Relaxed surfaces of MnGaCo2 (P4/mmm)

Miller indices refer to the conventional cell with roughly a = 4.0 Å, c = 2.9 Å. A slab's termination, or an adsorbate's site, needn't be the most stable one. Unless it was free, the lattice is the bulk crystal's, which may come from another functional.

A (111) slab (10 Co, 5 Ga and 5 Mn atoms, net moment 24.5 μB), relaxed in RPBE:
20
Lattice="5.0067 0 0 1.7396 4.6947 0 0 0 22.495" pbc="T T F"
Ga 3.483 2.424 6.995
Mn 6.739 4.69 7.148
Co 2.521 0.094 7.203
Co 0.964 2.332 7.203
Ga 1.627 1.132 9.236
Co 4.12 1.158 9.191
Co 2.518 3.461 9.191
Mn 5.011 3.487 9.167
Mn 3.267 2.274 11.247
Co 5.77 2.274 11.247
Co 4.137 4.621 11.247
Ga 6.64 4.621 11.247
Mn 1.523 1.06 13.328
Co 4.017 1.087 13.304
Co 2.414 3.389 13.304
Ga 4.907 3.415 13.259
Co 5.57 2.216 15.292
Co 4.013 4.454 15.292
Mn 6.542 4.552 15.347
Ga 3.052 2.124 15.5

A (111) slab with H added as an adsorbate (30 Co, 15 Ga, 1 H and 15 Mn atoms, net moment 72.6 μB), relaxed in RPBE with the first 36 atoms held:
61
Lattice="6.7462 4.6947 0 -1.5276 9.3895 0 0 0 22.495" pbc="T T F"
Ga 3.483 2.424 5.745
Ga 0.215 7.118 5.745
Ga 5.222 7.118 5.745
Mn 1.732 4.69 5.898
Mn 6.739 4.69 5.898
Mn 3.472 9.384 5.898
Co 0.964 2.332 5.953
Co -0.746 4.788 5.953
Co 4.261 4.788 5.953
Co 2.703 7.026 5.953
Co 0.994 9.483 5.953
Co 4.443 11.721 5.953
Mn 0.004 3.487 7.917
Co 2.518 3.461 7.941
Mn 5.011 3.487 7.917
Co 0.853 5.853 7.941
Co 5.859 5.853 7.941
Co -0.749 8.155 7.941
Mn 1.744 8.182 7.917
Co 4.257 8.155 7.941
Co 2.592 10.548 7.941
Ga 1.627 1.132 7.986
Ga 3.366 5.827 7.986
Ga 5.106 10.522 7.986
Co 0.764 2.274 9.997
Mn 3.267 2.274 9.997
Ga 1.634 4.621 9.997
Co 4.137 4.621 9.997
Ga 6.64 4.621 9.997
Mn 0 6.968 9.997
Co 2.503 6.968 9.997
Mn 5.007 6.968 9.997
Co 0.87 9.316 9.997
Ga 3.373 9.316 9.997
Co 5.876 9.316 9.997
Co 4.243 11.663 9.997
Ga -0.105 3.414 12.002
Ga 4.902 3.411 11.996
Ga 1.638 8.104 12.002
Mn 1.511 1.051 12.08
Co 2.407 3.386 12.055
Mn 3.259 5.748 12.09
Co 0.746 5.779 12.053
Co 5.753 5.778 12.059
Co -0.857 8.081 12.059
Co 4.15 8.081 12.053
Mn 4.995 10.448 12.09
Co 2.484 10.47 12.055
Co 0.554 2.229 14.034
Co 4.037 4.414 14.047
Co 2.293 6.921 14.042
Co 0.755 9.134 14.034
Co 5.759 9.135 14.042
Co 4.014 11.641 14.047
Mn 1.545 4.562 14.099
Mn 6.563 4.567 14.125
Mn 3.287 9.253 14.099
Ga 3.023 2.104 14.221
Ga -0.24 6.814 14.254
Ga 4.779 6.797 14.254
H 5.2 3.621 15.04

A (111) slab with H added as an adsorbate (30 Co, 15 Ga, 1 H and 15 Mn atoms, net moment 72.9 μB), relaxed in RPBE with the first 36 atoms held:
61
Lattice="6.7462 4.6947 0 -1.5276 9.3895 0 0 0 22.495" pbc="T T F"
Ga 3.483 2.424 5.745
Ga 0.215 7.118 5.745
Ga 5.222 7.118 5.745
Mn 1.732 4.69 5.898
Mn 6.739 4.69 5.898
Mn 3.472 9.384 5.898
Co 0.964 2.332 5.953
Co -0.746 4.788 5.953
Co 4.261 4.788 5.953
Co 2.703 7.026 5.953
Co 0.994 9.483 5.953
Co 4.443 11.721 5.953
Mn 0.004 3.487 7.917
Co 2.518 3.461 7.941
Mn 5.011 3.487 7.917
Co 0.853 5.853 7.941
Co 5.859 5.853 7.941
Co -0.749 8.155 7.941
Mn 1.744 8.182 7.917
Co 4.257 8.155 7.941
Co 2.592 10.548 7.941
Ga 1.627 1.132 7.986
Ga 3.366 5.827 7.986
Ga 5.106 10.522 7.986
Co 0.764 2.274 9.997
Mn 3.267 2.274 9.997
Ga 1.634 4.621 9.997
Co 4.137 4.621 9.997
Ga 6.64 4.621 9.997
Mn 0 6.968 9.997
Co 2.503 6.968 9.997
Mn 5.007 6.968 9.997
Co 0.87 9.316 9.997
Ga 3.373 9.316 9.997
Co 5.876 9.316 9.997
Co 4.243 11.663 9.997
Ga -0.093 3.401 12.029
Ga 4.906 3.414 12.025
Co 0.752 5.781 12.049
Ga 1.63 8.12 12.029
Co 4.155 8.086 12.049
Mn 1.519 1.057 12.054
Co 2.413 3.391 12.051
Mn 3.262 5.762 12.068
Co 5.751 5.776 12.051
Co -0.859 8.08 12.051
Mn 5.009 10.446 12.068
Co 2.49 10.474 12.051
Co 4.009 4.509 14.043
Co 2.329 6.918 14.043
Co 5.769 9.17 14.043
Co 4.094 11.582 14.043
Co 0.632 2.164 14.082
Mn 6.505 4.527 14.092
Mn 1.535 4.558 14.09
Co 0.721 9.23 14.082
Mn 3.28 9.245 14.09
Ga 3.137 2.183 14.213
Ga -0.175 6.847 14.242
Ga 4.832 6.846 14.242
H 1.098 0.764 14.985

A (111) slab with S added as an adsorbate (30 Co, 15 Ga, 15 Mn and 1 S atoms, net moment 70.8 μB), relaxed in RPBE with the first 36 atoms held:
61
Lattice="6.7462 4.6947 0 -1.5276 9.3895 0 0 0 22.495" pbc="T T F"
Ga 3.483 2.424 5.745
Ga 0.215 7.118 5.745
Ga 5.222 7.118 5.745
Mn 1.732 4.69 5.898
Mn 6.739 4.69 5.898
Mn 3.472 9.384 5.898
Co 0.964 2.332 5.953
Co -0.746 4.788 5.953
Co 4.261 4.788 5.953
Co 2.703 7.026 5.953
Co 0.994 9.483 5.953
Co 4.443 11.721 5.953
Mn 0.004 3.487 7.917
Co 2.518 3.461 7.941
Mn 5.011 3.487 7.917
Co 0.853 5.853 7.941
Co 5.859 5.853 7.941
Co -0.749 8.155 7.941
Mn 1.744 8.182 7.917
Co 4.257 8.155 7.941
Co 2.592 10.548 7.941
Ga 1.627 1.132 7.986
Ga 3.366 5.827 7.986
Ga 5.106 10.522 7.986
Co 0.764 2.274 9.997
Mn 3.267 2.274 9.997
Ga 1.634 4.621 9.997
Co 4.137 4.621 9.997
Ga 6.64 4.621 9.997
Mn 0 6.968 9.997
Co 2.503 6.968 9.997
Mn 5.007 6.968 9.997
Co 0.87 9.316 9.997
Ga 3.373 9.316 9.997
Co 5.876 9.316 9.997
Co 4.243 11.663 9.997
Ga -0.111 3.407 12.006
Ga 4.89 3.403 12.019
Co 0.744 5.772 12.047
Ga 1.629 8.101 12.006
Co 4.144 8.082 12.047
Mn 1.514 1.054 12.06
Co 2.404 3.392 12.058
Mn 3.254 5.756 12.072
Co 5.754 5.756 12.073
Co -0.877 8.09 12.073
Mn 5.001 10.441 12.072
Co 2.488 10.465 12.058
Co 0.573 2.214 14.025
Co 2.314 6.92 14.038
Co 0.748 9.157 14.025
Co 5.766 9.155 14.038
Co 4.032 4.444 14.07
Mn 1.547 4.566 14.104
Mn 6.614 4.603 14.14
Mn 3.291 9.253 14.104
Co 4.04 11.627 14.07
Ga 3.03 2.108 14.188
Ga -0.203 6.818 14.23
Ga 4.795 6.83 14.23
S 5.325 3.706 15.691

A (111) slab with S added as an adsorbate (30 Co, 15 Ga, 15 Mn and 1 S atoms, net moment 71.7 μB), relaxed in RPBE with the first 36 atoms held:
61
Lattice="6.7462 4.6947 0 -1.5276 9.3895 0 0 0 22.495" pbc="T T F"
Ga 3.483 2.424 5.745
Ga 0.215 7.118 5.745
Ga 5.222 7.118 5.745
Mn 1.732 4.69 5.898
Mn 6.739 4.69 5.898
Mn 3.472 9.384 5.898
Co 0.964 2.332 5.953
Co -0.746 4.788 5.953
Co 4.261 4.788 5.953
Co 2.703 7.026 5.953
Co 0.994 9.483 5.953
Co 4.443 11.721 5.953
Mn 0.004 3.487 7.917
Co 2.518 3.461 7.941
Mn 5.011 3.487 7.917
Co 0.853 5.853 7.941
Co 5.859 5.853 7.941
Co -0.749 8.155 7.941
Mn 1.744 8.182 7.917
Co 4.257 8.155 7.941
Co 2.592 10.548 7.941
Ga 1.627 1.132 7.986
Ga 3.366 5.827 7.986
Ga 5.106 10.522 7.986
Co 0.764 2.274 9.997
Mn 3.267 2.274 9.997
Ga 1.634 4.621 9.997
Co 4.137 4.621 9.997
Ga 6.64 4.621 9.997
Mn 0 6.968 9.997
Co 2.503 6.968 9.997
Mn 5.007 6.968 9.997
Co 0.87 9.316 9.997
Ga 3.373 9.316 9.997
Co 5.876 9.316 9.997
Co 4.243 11.663 9.997
Mn 1.515 1.054 12.043
Ga -0.111 3.395 12.022
Co 2.394 3.39 12.049
Ga 4.897 3.408 12.021
Co 0.745 5.766 12.046
Ga 1.617 8.106 12.022
Co 4.138 8.084 12.046
Co 2.483 10.456 12.049
Mn 3.254 5.753 12.065
Co 5.752 5.762 12.078
Co -0.872 8.087 12.078
Mn 4.997 10.442 12.065
Co 4.006 4.506 14.043
Co 2.309 6.898 14.035
Co 5.743 9.158 14.035
Co 4.089 11.581 14.043
Co 0.62 2.158 14.099
Mn 1.515 4.544 14.102
Mn 6.462 4.497 14.134
Co 0.711 9.221 14.099
Mn 3.26 9.232 14.102
Ga 3.142 2.187 14.188
Ga -0.183 6.814 14.223
Ga 4.798 6.85 14.223
S 1.04 0.723 15.696

A (111) slab (30 Co, 15 Ga and 15 Mn atoms, net moment 73.3 μB), relaxed in RPBE with the first 36 atoms held:
60
Lattice="6.7462 4.6947 0 -1.5276 9.3895 0 0 0 22.495" pbc="T T F"
Ga 3.483 2.424 5.745
Ga 0.215 7.118 5.745
Ga 5.222 7.118 5.745
Mn 1.732 4.69 5.898
Mn 6.739 4.69 5.898
Mn 3.472 9.384 5.898
Co 0.964 2.332 5.953
Co -0.746 4.788 5.953
Co 4.261 4.788 5.953
Co 2.703 7.026 5.953
Co 0.994 9.483 5.953
Co 4.443 11.721 5.953
Mn 0.004 3.487 7.917
Co 2.518 3.461 7.941
Mn 5.011 3.487 7.917
Co 0.853 5.853 7.941
Co 5.859 5.853 7.941
Co -0.749 8.155 7.941
Mn 1.744 8.182 7.917
Co 4.257 8.155 7.941
Co 2.592 10.548 7.941
Ga 1.627 1.132 7.986
Ga 3.366 5.827 7.986
Ga 5.106 10.522 7.986
Co 0.764 2.274 9.997
Mn 3.267 2.274 9.997
Ga 1.634 4.621 9.997
Co 4.137 4.621 9.997
Ga 6.64 4.621 9.997
Mn 0 6.968 9.997
Co 2.503 6.968 9.997
Mn 5.007 6.968 9.997
Co 0.87 9.316 9.997
Ga 3.373 9.316 9.997
Co 5.876 9.316 9.997
Co 4.243 11.663 9.997
Ga -0.103 3.413 12.008
Ga 4.905 3.413 12.008
Ga 1.637 8.107 12.008
Mn 1.52 1.057 12.08
Co 2.412 3.388 12.053
Co 0.748 5.779 12.054
Mn 3.26 5.752 12.079
Co 5.754 5.779 12.053
Co -0.855 8.083 12.053
Co 4.151 8.083 12.054
Mn 4.999 10.448 12.079
Co 2.488 10.474 12.053
Co 0.561 2.219 14.042
Co 4.014 4.451 14.041
Co 2.302 6.911 14.042
Co 0.748 9.145 14.042
Co 5.753 9.147 14.042
Co 4.041 11.607 14.041
Mn 1.535 4.553 14.097
Mn 6.544 4.554 14.096
Mn 3.275 9.247 14.097
Ga 3.048 2.121 14.246
Ga -0.217 6.817 14.247
Ga 4.789 6.817 14.247
